Relaxed structures: In0.5625Ga0.4375As/In0.75Al0.25As0.875P0.125 on In0.625Al0.375As(001)

Each layer is strained to the substrate's lattice, and an alloy is one quasirandom cell.

Bulk In0.5625Ga0.4375As, strained in its (001) plane (16 As, 7 Ga and 9 In atoms), relaxed in r2SCAN+rVV10:
32
Lattice="8.3835 0 0 0 8.3835 0 0 0 11.721" pbc="T T T"
Ga 4.232 4.228 0.781
In 8.35 4.225 0.78
In 4.229 8.346 0.79
In 8.343 8.339 0.793
As 2.193 4.297 2.168
As 6.197 4.193 2.281
As 2.095 8.274 2.312
As 6.284 0.004 2.425
In 2.112 2.146 3.687
Ga 6.268 2.152 3.706
Ga 2.115 6.231 3.674
Ga 6.269 6.237 3.691
As 0.001 6.181 5.017
As 4.19 6.196 5.047
As 8.277 2.199 5.126
As 4.295 2.191 5.157
Ga 4.224 4.23 6.532
Ga 8.349 4.227 6.523
In 4.226 8.349 6.547
In 8.341 8.347 6.542
As 2.095 4.196 7.831
As 6.286 4.299 7.946
As 2.102 0.007 8.034
As 6.273 8.279 8.15
In 2.119 2.162 9.497
In 6.268 2.154 9.503
In 2.118 6.232 9.491
Ga 6.272 6.231 9.495
As 8.279 6.272 10.898
As 0.004 2.098 11.017
As 4.302 6.179 10.988
As 4.193 2.203 11.107

Bulk In0.75Al0.25As0.875P0.125, strained in its (001) plane (4 Al, 14 As, 12 In and 2 P atoms), relaxed in r2SCAN+rVV10:
32
Lattice="8.3835 0 0 0 8.3835 0 0 0 11.9464" pbc="T T T"
In 0.014 8.357 0.726
Al 4.179 8.362 0.727
In 4.215 4.213 0.755
In 8.352 4.221 0.763
As 2.212 8.372 2.187
As 6.173 8.362 2.165
As 2.108 4.201 2.274
P 6.267 4.21 2.253
In 6.221 2.116 3.724
In 2.156 2.074 3.767
In 2.194 6.307 3.8
In 6.189 6.266 3.758
As 8.38 2.093 5.214
As 8.375 6.291 5.185
As 4.188 2.1 5.425
P 4.201 6.283 5.394
Al 4.177 4.256 6.715
Al 4.18 8.319 6.703
In 0.017 8.367 6.737
In 0.025 4.209 6.75
As 6.174 4.2 8.136
As 6.181 8.375 8.11
As 2.221 4.299 8.226
As 2.208 8.278 8.201
In 2.154 2.088 9.674
In 6.226 2.08 9.667
Al 2.149 6.298 9.686
In 6.24 6.303 9.685
As 0.096 6.278 11.068
As 8.375 2.108 11.156
As 4.096 6.38 11.208
As 4.196 2.003 11.3

A superlattice of the two layers (5 Al, 44 As, 11 Ga, 32 In and 4 P atoms), relaxed in r2SCAN:
96
Lattice="8.3835 0 0 0 8.3835 0 0 0 35.5045" pbc="T T T"
In 8.362 4.204 0.763
Ga 4.22 4.252 0.778
In 4.229 8.327 0.823
In 8.343 8.367 0.861
As 2.19 4.28 2.184
As 6.2 4.199 2.27
As 2.104 8.288 2.355
As 6.274 0.003 2.461
In 2.118 2.15 3.728
Ga 6.259 2.162 3.717
Ga 2.11 6.225 3.688
Ga 6.271 6.23 3.707
As -0.001 6.181 5.038
As 8.27 2.199 5.142
As 4.189 6.191 5.063
As 4.301 2.193 5.187
Ga 8.347 4.226 6.539
Ga 4.225 4.232 6.554
In 4.226 8.344 6.573
In 8.338 8.348 6.565
As 2.093 4.196 7.844
As 6.287 4.299 7.961
As 2.098 0.009 8.062
As 6.274 8.281 8.181
In 2.116 2.174 9.519
In 6.271 2.164 9.528
In 2.114 6.223 9.51
Ga 6.273 6.223 9.514
As 8.277 6.243 10.922
As 0.005 2.126 11.048
As 4.3 6.164 11
As 4.191 2.22 11.125
Ga 4.23 4.232 12.546
In 4.224 8.346 12.488
In 8.344 8.335 12.489
In 8.345 4.23 12.582
As 2.208 4.31 13.965
As 2.092 8.269 13.996
As 6.284 0.001 14.098
As 6.173 4.196 14.083
In 2.121 2.104 15.409
Ga 6.249 2.092 15.442
Ga 2.135 6.286 15.433
Ga 6.251 6.296 15.435
As 8.378 6.258 16.736
As 8.281 2.127 16.822
As 4.2 6.38 16.84
As 4.282 2.001 16.907
In 4.248 4.207 18.333
Al 4.217 8.369 18.307
In 8.361 8.357 18.314
In 8.31 4.222 18.393
As 2.214 8.375 19.73
As 2.117 4.198 19.831
As 6.169 8.364 19.791
P 6.248 4.206 19.895
In 2.161 2.071 21.333
In 6.216 2.111 21.349
In 2.197 6.31 21.36
In 6.185 6.269 21.376
As 0.012 2.091 22.804
As 0.005 6.294 22.772
As 4.171 2.097 23.024
P 4.184 6.285 22.988
In 0.033 4.21 24.338
Al 4.172 4.257 24.307
Al 4.174 8.317 24.297
In 0.024 8.367 24.33
As 6.175 4.2 25.722
As 6.179 8.373 25.695
As 2.222 4.299 25.822
As 2.21 8.276 25.796
In 2.157 2.086 27.264
In 6.223 2.078 27.257
Al 2.152 6.3 27.277
In 6.238 6.304 27.276
As 8.378 2.098 28.738
As 0.1 6.287 28.65
As 4.094 6.378 28.804
As 4.193 2.002 28.896
In 4.206 4.212 30.301
In 8.363 4.22 30.27
In 0.027 8.356 30.269
Al 4.175 8.361 30.271
As 6.177 8.358 31.693
As 2.089 4.199 31.818
P 6.289 4.21 31.756
As 2.219 8.367 31.751
In 6.249 2.124 33.228
In 2.138 2.08 33.324
In 6.213 6.253 33.269
In 2.181 6.293 33.365
As 8.359 2.059 34.779
As 8.355 6.321 34.757
As 4.221 2.187 34.908
P 4.234 6.193 34.887
